Relaxed structures from a DFT study of these cases:
- Ta in place of one Ru atom in the top plane of the stepped Ru(10-15) surface
- Ta in place of one Ru atom 0.8 Å below the stepped Ru(10-15) surface
- Ta in place of one Ru atom 2.3 Å below the stepped Ru(10-15) surface
- Ta in place of one Ru atom 3.9 Å below the stepped Ru(10-15) surface

They can include metastable forms, forms that only their symmetry keeps from distorting, and reference structures, such as a clean host or a free molecule. Many lattices were held, and may come from another functional. Learned potentials proposed many of the starting structures, and made any amorphous part.

A slab (77 Ru and 1 Ta atoms), relaxed in rev-vdW-DF2 with the first 21 atoms held:
78
Lattice="12.5576 0 0 -0.8766 8.0795 0 0 0 23.3" pbc="T T F"
Ru 1.042 0.113 5.5
Ru 0.75 2.806 5.5
Ru 0.458 5.499 5.5
Ru 6.737 2.093 5.634
Ru 6.444 4.787 5.634
Ru 6.152 7.48 5.634
Ru 11.262 1.222 6.303
Ru 10.97 3.915 6.303
Ru 10.678 6.608 6.303
Ru 4.691 0.509 6.437
Ru 4.399 3.202 6.437
Ru 4.107 5.895 6.437
Ru 8.925 2.331 7.106
Ru 8.632 5.024 7.106
Ru 8.34 7.717 7.106
Ru 2.354 1.618 7.24
Ru 2.061 4.311 7.24
Ru 1.769 7.004 7.24
Ru 6.879 0.746 7.909
Ru 6.587 3.439 7.909
Ru 6.295 6.133 7.909
Ru 0.292 0.031 7.947
Ru 0.002 2.724 7.949
Ru -0.291 5.416 7.949
Ru 4.537 1.857 8.659
Ru 4.244 4.548 8.665
Ru 3.953 7.238 8.66
Ru 10.529 1.144 8.792
Ru 10.236 3.837 8.791
Ru 9.944 6.529 8.791
Ru 2.492 0.271 9.49
Ru 2.207 2.964 9.493
Ru 1.914 5.658 9.493
Ru 8.194 2.252 9.615
Ru 7.901 4.945 9.617
Ru 7.61 7.639 9.615
Ru -0.44 6.765 10.25
Ru 0.141 1.376 10.253
Ru -0.146 4.071 10.251
Ru 6.145 0.666 10.438
Ru 5.845 3.352 10.426
Ru 5.551 6.059 10.425
Ru 10.374 2.488 11.089
Ru 10.078 5.183 11.092
Ru 9.791 7.878 11.088
Ru 3.804 1.77 11.214
Ru 3.513 4.468 11.237
Ru 3.219 7.167 11.215
Ru 8.344 0.906 11.902
Ru 8.048 3.6 11.901
Ru 7.755 6.289 11.9
Ru 1.757 0.189 12.017
Ru 1.452 2.889 12.01
Ru 1.16 5.572 12.011
Ru 6.011 2.023 12.718
Ru 5.715 4.708 12.719
Ru 5.428 7.393 12.718
Ru 11.981 1.305 12.815
Ru 11.695 3.998 12.811
Ru 11.402 6.692 12.811
Ru 3.928 0.426 13.538
Ru 3.624 3.103 13.53
Ru 3.33 5.823 13.53
Ru 9.632 2.409 13.647
Ru 9.332 5.101 13.648
Ru 9.046 7.794 13.648
Ru 1.561 1.529 14.229
Ru 1.277 4.227 14.232
Ru 0.975 6.923 14.231
Ru 7.595 0.824 14.376
Ru 7.327 3.504 14.375
Ru 7.033 6.231 14.373
Ru 11.878 2.66 14.963
Ru 11.581 5.348 14.961
Ru 11.283 8.041 14.963
Ru 5.338 1.911 15.138
Ru 4.749 7.354 15.138
Ta 4.946 4.622 15.157

A slab (77 Ru and 1 Ta atoms), relaxed in rev-vdW-DF2 with the first 21 atoms held:
78
Lattice="12.5576 0 0 -0.8766 8.0795 0 0 0 23.3" pbc="T T F"
Ru 1.042 0.113 5.5
Ru 0.75 2.806 5.5
Ru 0.458 5.499 5.5
Ru 6.737 2.093 5.634
Ru 6.444 4.787 5.634
Ru 6.152 7.48 5.634
Ru 11.262 1.222 6.303
Ru 10.97 3.915 6.303
Ru 10.678 6.608 6.303
Ru 4.691 0.509 6.437
Ru 4.399 3.202 6.437
Ru 4.107 5.895 6.437
Ru 8.925 2.331 7.106
Ru 8.632 5.024 7.106
Ru 8.34 7.717 7.106
Ru 2.354 1.618 7.24
Ru 2.061 4.311 7.24
Ru 1.769 7.004 7.24
Ru 6.879 0.746 7.909
Ru 6.587 3.439 7.909
Ru 6.295 6.133 7.909
Ru 0.291 0.03 7.949
Ru 0 2.724 7.949
Ru -0.292 5.417 7.95
Ru 4.535 1.855 8.658
Ru 4.245 4.55 8.658
Ru 3.954 7.239 8.658
Ru 10.528 1.146 8.793
Ru 10.237 3.835 8.792
Ru 9.944 6.529 8.796
Ru 2.493 0.272 9.488
Ru 2.2 2.961 9.49
Ru 1.914 5.658 9.494
Ru 8.195 2.252 9.626
Ru 7.894 4.941 9.608
Ru 7.601 7.643 9.608
Ru 0.145 1.378 10.253
Ru -0.148 4.07 10.256
Ru -0.44 6.763 10.257
Ru 6.15 0.666 10.418
Ru 5.857 3.364 10.417
Ru 5.562 6.052 10.443
Ru 10.373 2.491 11.095
Ru 10.08 5.183 11.086
Ru 9.787 7.874 11.085
Ru 3.797 1.773 11.23
Ru 3.496 4.472 11.215
Ru 3.204 7.155 11.216
Ru 8.342 0.895 11.917
Ru 8.048 3.61 11.917
Ru 7.748 6.291 11.92
Ru 1.753 0.192 12.013
Ru 1.458 2.882 12.015
Ru 1.177 5.576 12.014
Ru 5.998 2.014 12.69
Ru 5.707 4.706 12.704
Ru 5.415 7.4 12.705
Ru 11.988 1.301 12.82
Ru 11.696 4.002 12.821
Ru 11.402 6.692 12.825
Ru 3.922 0.431 13.518
Ru 3.629 3.11 13.519
Ru 3.36 5.812 13.548
Ru 9.368 5.087 13.633
Ru 9.074 7.816 13.632
Ru 9.621 2.408 13.671
Ru 1.567 1.534 14.232
Ru 1.279 4.227 14.229
Ru 0.998 6.917 14.226
Ru 7.569 0.867 14.373
Ru 7.287 3.472 14.373
Ta 7.015 6.212 14.484
Ru 11.877 2.658 14.964
Ru 11.607 5.355 14.978
Ru 11.319 8.042 14.977
Ru 5.323 1.937 15.111
Ru 4.996 4.63 15.143
Ru 4.707 7.315 15.144

A slab (77 Ru and 1 Ta atoms), relaxed in rev-vdW-DF2 with the first 21 atoms held:
78
Lattice="12.5576 0 0 -0.8766 8.0795 0 0 0 23.3" pbc="T T F"
Ru 1.042 0.113 5.5
Ru 0.75 2.806 5.5
Ru 0.458 5.499 5.5
Ru 6.737 2.093 5.634
Ru 6.444 4.787 5.634
Ru 6.152 7.48 5.634
Ru 11.262 1.222 6.303
Ru 10.97 3.915 6.303
Ru 10.678 6.608 6.303
Ru 4.691 0.509 6.437
Ru 4.399 3.202 6.437
Ru 4.107 5.895 6.437
Ru 8.925 2.331 7.106
Ru 8.632 5.024 7.106
Ru 8.34 7.717 7.106
Ru 2.354 1.618 7.24
Ru 2.061 4.311 7.24
Ru 1.769 7.004 7.24
Ru 6.879 0.746 7.909
Ru 6.587 3.439 7.909
Ru 6.295 6.133 7.909
Ru 0.291 0.024 7.945
Ru -0.003 2.729 7.945
Ru -0.291 5.416 7.953
Ru 4.537 1.854 8.662
Ru 4.246 4.549 8.656
Ru 3.955 7.24 8.659
Ru 10.535 1.143 8.809
Ru 10.242 3.839 8.786
Ru 9.951 6.528 8.787
Ru 2.498 0.27 9.496
Ru 2.204 2.964 9.495
Ru 1.916 5.658 9.494
Ru 8.182 2.25 9.607
Ru 7.9 4.943 9.609
Ru 7.6 7.641 9.606
Ru 0.157 1.378 10.226
Ru -0.147 4.061 10.265
Ru -0.44 6.771 10.265
Ru 6.156 0.665 10.431
Ru 5.858 3.363 10.427
Ru 5.554 6.05 10.429
Ru 10.351 2.502 11.074
Ru 10.083 5.183 11.089
Ru 9.77 7.858 11.074
Ru 3.796 1.772 11.235
Ru 3.514 4.466 11.226
Ru 3.223 7.163 11.228
Ru 8.363 0.908 11.913
Ru 8.056 3.595 11.909
Ru 7.759 6.295 11.908
Ru 1.778 0.173 12.034
Ru 1.483 2.904 12.034
Ru 1.164 5.575 12.015
Ru 6.011 2.015 12.695
Ru 5.711 4.707 12.695
Ru 5.43 7.398 12.696
Ru 11.696 4.022 12.844
Ru 11.41 6.667 12.844
Ta 11.982 1.303 12.87
Ru 3.934 0.423 13.54
Ru 3.645 3.121 13.54
Ru 3.347 5.809 13.529
Ru 9.354 5.103 13.629
Ru 9.589 2.421 13.708
Ru 9.011 7.775 13.707
Ru 1.283 4.225 14.239
Ru 0.992 6.917 14.239
Ru 1.615 1.536 14.267
Ru 7.568 0.819 14.364
Ru 7.258 3.512 14.37
Ru 6.966 6.204 14.37
Ru 11.843 2.676 15.019
Ru 11.599 5.349 14.995
Ru 11.267 8.012 15.019
Ru 5.323 1.936 15.117
Ru 5.033 4.633 15.12
Ru 4.735 7.325 15.116

A slab (77 Ru and 1 Ta atoms), relaxed in rev-vdW-DF2 with the first 21 atoms held:
78
Lattice="12.5576 0 0 -0.8766 8.0795 0 0 0 23.3" pbc="T T F"
Ru 1.042 0.113 5.5
Ru 0.75 2.806 5.5
Ru 0.458 5.499 5.5
Ru 6.737 2.093 5.634
Ru 6.444 4.787 5.634
Ru 6.152 7.48 5.634
Ru 11.262 1.222 6.303
Ru 10.97 3.915 6.303
Ru 10.678 6.608 6.303
Ru 4.691 0.509 6.437
Ru 4.399 3.202 6.437
Ru 4.107 5.895 6.437
Ru 8.925 2.331 7.106
Ru 8.632 5.024 7.106
Ru 8.34 7.717 7.106
Ru 2.354 1.618 7.24
Ru 2.061 4.311 7.24
Ru 1.769 7.004 7.24
Ru 6.879 0.746 7.909
Ru 6.587 3.439 7.909
Ru 6.295 6.133 7.909
Ru -0.009 2.73 7.947
Ru -0.301 5.411 7.947
Ru 0.296 0.03 7.953
Ru 4.248 4.548 8.643
Ru 4.532 1.859 8.669
Ru 3.949 7.236 8.669
Ru 10.52 1.142 8.796
Ru 10.24 3.835 8.795
Ru 9.946 6.533 8.794
Ru 2.493 0.271 9.496
Ru 2.18 2.957 9.481
Ru 1.886 5.659 9.483
Ru 8.2 2.255 9.616
Ru 7.897 4.944 9.618
Ru 7.616 7.638 9.613
Ru 0.137 1.372 10.26
Ru -0.142 4.071 10.261
Ru -0.445 6.765 10.26
Ru 6.137 0.665 10.438
Ru 5.88 3.349 10.431
Ru 5.585 6.071 10.431
Ru 10.375 2.486 11.097
Ru 10.076 5.183 11.097
Ru 9.784 7.876 11.093
Ru 3.793 1.753 11.247
Ru 3.204 7.184 11.247
Ta 3.527 4.472 11.274
Ru 8.336 0.904 11.906
Ru 8.055 3.601 11.913
Ru 7.763 6.291 11.914
Ru 1.749 0.189 12.027
Ru 1.432 2.882 12.04
Ru 1.139 5.571 12.04
Ru 6.007 2.017 12.708
Ru 5.745 4.71 12.738
Ru 5.422 7.399 12.709
Ru 11.971 1.297 12.831
Ru 11.684 3.996 12.831
Ru 11.383 6.694 12.833
Ru 3.927 0.427 13.561
Ru 3.628 3.119 13.616
Ru 3.336 5.813 13.615
Ru 9.054 7.798 13.639
Ru 9.63 2.404 13.651
Ru 9.337 5.102 13.657
Ru 1.553 1.527 14.243
Ru 0.968 6.92 14.244
Ru 1.266 4.225 14.255
Ru 7.563 0.823 14.377
Ru 7.303 3.498 14.383
Ru 7.004 6.227 14.383
Ru 11.864 2.65 14.982
Ru 11.572 5.351 14.984
Ru 11.283 8.042 14.99
Ru 5.352 1.929 15.135
Ru 5.058 4.635 15.143
Ru 4.766 7.339 15.137
